Relaxed crystal structures

NbVN2 (P63/mmc), relaxed in PBEsol:
{"group": "P6_3/mmc", "cell": {"a": 2.936, "c": 10.203}, "sites": [["V", "2a", 0, 0, 0], ["Nb", "2d", "1/3", "2/3", 0.75], ["N", "4f", "1/3", "2/3", 0.1174]]}

Nb4VN5 (P63/mmc), relaxed in r2SCAN:
{"group": "P6_3/mmc", "cell": {"a": 2.959, "c": 27.653}, "sites": [["V", "2a", 0, 0, 0], ["Nb", "4f", "1/3", "2/3", 0.594], ["Nb", "4f", "1/3", "2/3", 0.698], ["N", "4f", "1/3", "2/3", 0.0451], ["N", "4f", "1/3", "2/3", 0.1464], ["N", "2c", "1/3", "2/3", 0.25]]}

Nb2VN3 (P-62m), relaxed in r2SCAN:
{"group": "P-62m", "cell": {"a": 5.116, "c": 2.881}, "sites": [["V", "1a", 0, 0, 0], ["Nb", "2d", "1/3", "2/3", 0.5], ["N", "3f", 0.3722, 0, 0]]}
